Relaxed structures: Im-3m Li(111) on P63/mmc Zr(0001)

3 cells of Li(111) on 7 of Zr(0001), with [11-2] along [5-4-10]; the film is strained by +0.6% and +0.6% in the plane and −0.2% along its normal. The learned potential PET-MAD placed the film on the substrate, for up to three pairs of terminations. DFT then relaxed up to 6 Å on each side of the interface, with the rest of the substrate held and the rest of the film rigid, and the same atoms of each slab alone.

The interface (Li36Zr35), relaxed in r2SCAN+rVV10:
71
Lattice="-1.6182 8.4082 0 -6.4726 -5.6055 0 0 0 36" pbc="T T F"
Zr -6.484 -1.869 6.551
Zr -3.248 -1.869 6.551
Zr -4.866 0.934 6.551
Zr -1.63 0.934 6.551
Zr -6.484 3.737 6.551
Zr -3.248 3.737 6.551
Zr -1.63 6.539 6.551
Zr -6.472 -3.739 8.978
Zr -4.854 -0.936 8.978
Zr -1.617 -0.936 8.978
Zr -6.472 1.866 8.978
Zr -3.236 1.866 8.978
Zr -4.854 4.669 8.978
Zr -1.617 4.669 8.978
Zr -6.473 -1.868 11.586
Zr -3.236 -1.868 11.586
Zr -4.854 0.934 11.586
Zr -1.618 0.934 11.586
Zr -6.473 3.737 11.586
Zr -3.236 3.737 11.586
Zr -1.618 6.54 11.586
Zr -6.441 -3.734 14.157
Zr -4.838 -0.944 14.163
Zr -1.62 -0.918 14.159
Zr -6.462 1.852 14.156
Zr -3.216 1.921 14.206
Zr -4.791 4.651 14.205
Zr -1.641 4.65 14.201
Zr -6.464 -1.859 16.646
Zr -3.246 -1.903 16.643
Zr -4.814 0.903 16.636
Zr -1.603 0.9 16.623
Zr -6.473 3.726 16.614
Zr -1.595 6.53 16.613
Zr -3.221 3.718 16.836
Li -6.776 -3.537 19.115
Li -1.665 -1.294 19.099
Li -6.167 2.024 19.093
Li -3.091 1.219 19.304
Li -5.485 4.819 19.319
Li -1.164 5.15 19.316
Li -4.862 -0.95 19.449
Li -3.212 3.714 20.369
Li -0.028 -0.005 20.889
Li -6.722 -2.468 21.689
Li -2.586 -1.824 21.679
Li -5.261 1.433 21.662
Li -2.422 1.084 22.343
Li -5.938 4.327 22.344
Li -1.341 5.765 22.359
Li -3.221 3.74 23.448
Li -4.826 -0.962 23.453
Li -8.087 2.801 23.698
Li -6.987 -2.812 24.574
Li -5.369 1.86 24.574
Li -3.75 6.531 24.574
Li -7.522 -0.006 25.445
Li -2.667 0.928 25.445
Li -5.903 4.665 25.445
Li -4.824 -0.937 26.573
Li -8.06 2.8 26.573
Li -3.206 3.735 26.573
Li -6.983 -2.805 27.604
Li -5.365 1.866 27.604
Li -3.747 6.537 27.604
Li -7.521 0.004 28.258
Li -2.667 0.938 28.258
Li -5.903 4.675 28.258
Li -4.826 -0.929 29.579
Li -8.062 2.808 29.579
Li -3.208 3.742 29.579

The strained slab of Im-3m Li(111) alone (Li36), relaxed in r2SCAN+rVV10:
36
Lattice="-1.6182 8.4082 0 -6.4726 -5.6055 0 0 0 25.6" pbc="T T F"
Li -2.171 -1.86 7.236
Li -5.423 1.857 7.235
Li -0.559 2.787 7.235
Li -4.321 -3.742 8.465
Li -2.716 0.934 8.475
Li -1.094 5.59 8.471
Li -4.87 -0.942 9.168
Li -0.014 -0.006 9.16
Li -3.254 3.733 9.186
Li -2.171 -1.861 10.246
Li -5.418 1.86 10.245
Li -0.548 2.792 10.245
Li -2.706 0.938 11.291
Li -5.93 4.665 11.285
Li -1.088 5.593 11.289
Li -4.857 -0.937 12.203
Li -0.003 -0.002 12.198
Li -3.239 3.736 12.214
Li -2.167 -1.864 13.318
Li -5.404 1.873 13.318
Li -0.549 2.807 13.318
Li -4.32 -3.73 14.189
Li -2.702 0.941 14.189
Li -1.084 5.613 14.189
Li -4.859 -0.923 15.317
Li -0.005 0.011 15.317
Li -3.241 3.748 15.317
Li -2.164 -1.858 16.348
Li -5.4 1.879 16.348
Li -0.546 2.814 16.348
Li -4.32 -3.72 17.003
Li -2.702 0.952 17.003
Li -1.084 5.623 17.003
Li -4.861 -0.915 18.324
Li -0.007 0.019 18.324
Li -3.243 3.756 18.324
